Relaxed structures: Nb8Au

Films of Nb8Au with (100) faces were cut to different thicknesses. Each has the bulk's composition, and bare surfaces. The in-plane lattice was held at the bulk's, and all atoms relaxed.

The (100) surface of Nb8Au (I4/mmm), 4.8 Å film, relaxed in r2SCAN:
9
Lattice="9.7376 0 0 0 3.4043 0 0 0 16.2617" pbc="T T F"
Nb 0 0 6.636
Nb 3.086 0 6.735
Nb 6.652 0 6.735
Nb 1.584 1.702 8.131
Au 4.869 1.702 8.131
Nb 8.153 1.702 8.131
Nb 3.086 0 9.527
Nb 6.652 0 9.527
Nb 0 0 9.626

The (100) surface of Nb8Au (I4/mmm), 4.8 Å film, relaxed in PBEsol:
9
Lattice="9.6614 0 0 0 3.3681 0 0 0 16.2617" pbc="T T F"
Nb 0 0 6.655
Nb 3.076 0 6.727
Nb 6.586 0 6.727
Nb 1.582 1.684 8.131
Au 4.831 1.684 8.131
Nb 8.079 1.684 8.131
Nb 3.076 0 9.535
Nb 6.586 0 9.535
Nb 0 0 9.607

The (100) surface of Nb8Au (I4/mmm), 9.7 Å film, relaxed in r2SCAN:
18
Lattice="9.7376 0 0 0 3.4043 0 0 0 21.0924" pbc="T T F"
Nb 0 0 6.478
Nb 2.802 0 6.585
Nb 6.935 0 6.585
Au 4.869 1.702 7.847
Nb 1.579 1.702 8.186
Nb 8.159 1.702 8.186
Nb 3.275 0 9.651
Nb 6.463 0 9.651
Nb 0 0 9.833
Nb 4.869 1.702 11.259
Nb 1.594 1.702 11.442
Nb 8.143 1.702 11.442
Nb 3.29 0 12.906
Nb 6.447 0 12.906
Au 0 0 13.246
Nb 2.066 1.702 14.508
Nb 7.671 1.702 14.508
Nb 4.869 1.702 14.614

The (100) surface of Nb8Au (I4/mmm), 9.7 Å film, relaxed in PBEsol:
18
Lattice="9.6614 0 0 0 3.3681 0 0 0 21.0924" pbc="T T F"
Nb 0 0 6.543
Nb 2.773 0 6.599
Nb 6.888 0 6.599
Au 4.831 1.684 7.832
Nb 1.567 1.684 8.22
Nb 8.094 1.684 8.22
Nb 3.25 0 9.636
Nb 6.411 0 9.636
Nb 0 0 9.864
Nb 4.831 1.684 11.228
Nb 1.58 1.684 11.456
Nb 8.081 1.684 11.456
Nb 3.263 0 12.873
Nb 6.398 0 12.873
Au 0 0 13.26
Nb 2.057 1.684 14.493
Nb 4.831 1.684 14.55
Nb 7.604 1.684 14.493

The (100) surface of Nb8Au (I4/mmm), 14.5 Å film, relaxed in r2SCAN:
27
Lattice="9.7376 0 0 0 3.4043 0 0 0 25.9231" pbc="T T F"
Nb 0 0 6.439
Nb 2.834 0 6.575
Nb 6.903 0 6.575
Au 4.869 1.702 7.854
Nb 1.58 1.702 8.136
Nb 8.157 1.702 8.136
Nb 3.292 0 9.672
Nb 6.446 0 9.672
Nb 0 0 9.778
Nb 1.674 1.702 11.329
Nb 4.869 1.702 11.348
Nb 8.063 1.702 11.329
Au 0 0 12.962
Nb 3.212 0 12.962
Nb 6.525 0 12.962
Nb 1.674 1.702 14.594
Nb 4.869 1.702 14.575
Nb 8.063 1.702 14.594
Nb 0 0 16.145
Nb 3.292 0 16.251
Nb 6.446 0 16.251
Nb 1.58 1.702 17.787
Nb 8.157 1.702 17.787
Au 4.869 1.702 18.069
Nb 2.834 0 19.348
Nb 6.903 0 19.348
Nb 0 0 19.484

The (100) surface of Nb8Au (I4/mmm), 14.5 Å film, relaxed in PBEsol:
27
Lattice="9.6614 0 0 0 3.3681 0 0 0 25.9231" pbc="T T F"
Nb 0 0 6.506
Nb 2.803 0 6.607
Nb 6.859 0 6.607
Au 4.831 1.684 7.872
Nb 1.571 1.684 8.184
Nb 8.091 1.684 8.184
Nb 3.27 0 9.691
Nb 6.391 0 9.691
Nb 0 0 9.816
Nb 1.664 1.684 11.346
Nb 7.998 1.684 11.346
Nb 4.831 1.684 11.358
Au 0 0 12.962
Nb 3.191 0 12.962
Nb 6.471 0 12.962
Nb 1.664 1.684 14.577
Nb 4.831 1.684 14.565
Nb 7.998 1.684 14.577
Nb 0 0 16.107
Nb 3.27 0 16.232
Nb 6.391 0 16.232
Nb 1.571 1.684 17.739
Nb 8.091 1.684 17.739
Au 4.831 1.684 18.051
Nb 2.803 0 19.316
Nb 6.859 0 19.316
Nb 0 0 19.417

The (100) surface of Nb8Au (I4/mmm), 19.3 Å film, relaxed in r2SCAN:
36
Lattice="9.7376 0 0 0 3.4043 0 0 0 30.7538" pbc="T T F"
Nb 0 0 6.426
Nb 2.83 0 6.551
Nb 6.908 0 6.551
Au 4.869 1.702 7.84
Nb 1.581 1.702 8.118
Nb 8.156 1.702 8.118
Nb 3.289 0 9.65
Nb 6.448 0 9.65
Nb 0 0 9.768
Nb 1.676 1.702 11.318
Nb 4.869 1.702 11.306
Nb 8.062 1.702 11.318
Nb 3.218 0 12.923
Nb 6.519 0 12.923
Au 0 0 12.952
Nb 1.642 1.702 14.592
Nb 4.869 1.702 14.558
Nb 8.096 1.702 14.592
Nb 0 0 16.196
Nb 3.227 0 16.161
Nb 6.51 0 16.161
Nb 1.651 1.702 17.831
Au 4.869 1.702 17.802
Nb 8.087 1.702 17.831
Nb 0 0 19.448
Nb 3.193 0 19.436
Nb 6.545 0 19.436
Nb 4.869 1.702 20.986
Nb 1.58 1.702 21.104
Nb 8.158 1.702 21.104
Nb 3.287 0 22.636
Nb 6.45 0 22.636
Au 0 0 22.914
Nb 2.039 1.702 24.203
Nb 7.698 1.702 24.203
Nb 4.869 1.702 24.328

The (100) surface of Nb8Au (I4/mmm), 19.3 Å film, relaxed in PBEsol:
36
Lattice="9.6614 0 0 0 3.3681 0 0 0 30.7538" pbc="T T F"
Nb 0 0 6.508
Nb 2.804 0 6.604
Nb 6.858 0 6.604
Au 4.831 1.684 7.89
Nb 1.573 1.684 8.183
Nb 8.088 1.684 8.183
Nb 3.262 0 9.693
Nb 6.399 0 9.693
Nb 0 0 9.819
Nb 4.831 1.684 11.335
Nb 1.662 1.684 11.355
Nb 7.999 1.684 11.355
Nb 3.196 0 12.942
Nb 6.465 0 12.942
Au 0 0 12.973
Nb 1.628 1.684 14.6
Nb 4.831 1.684 14.564
Nb 8.033 1.684 14.6
Nb 0 0 16.19
Nb 3.203 0 16.154
Nb 6.459 0 16.154
Nb 1.635 1.684 17.812
Au 4.831 1.684 17.78
Nb 8.027 1.684 17.812
Nb 0 0 19.418
Nb 3.169 0 19.399
Nb 6.493 0 19.399
Nb 4.831 1.684 20.935
Nb 1.569 1.684 21.061
Nb 8.093 1.684 21.061
Nb 3.258 0 22.571
Nb 6.404 0 22.571
Au 0 0 22.864
Nb 2.027 1.684 24.149
Nb 7.635 1.684 24.149
Nb 4.831 1.684 24.246
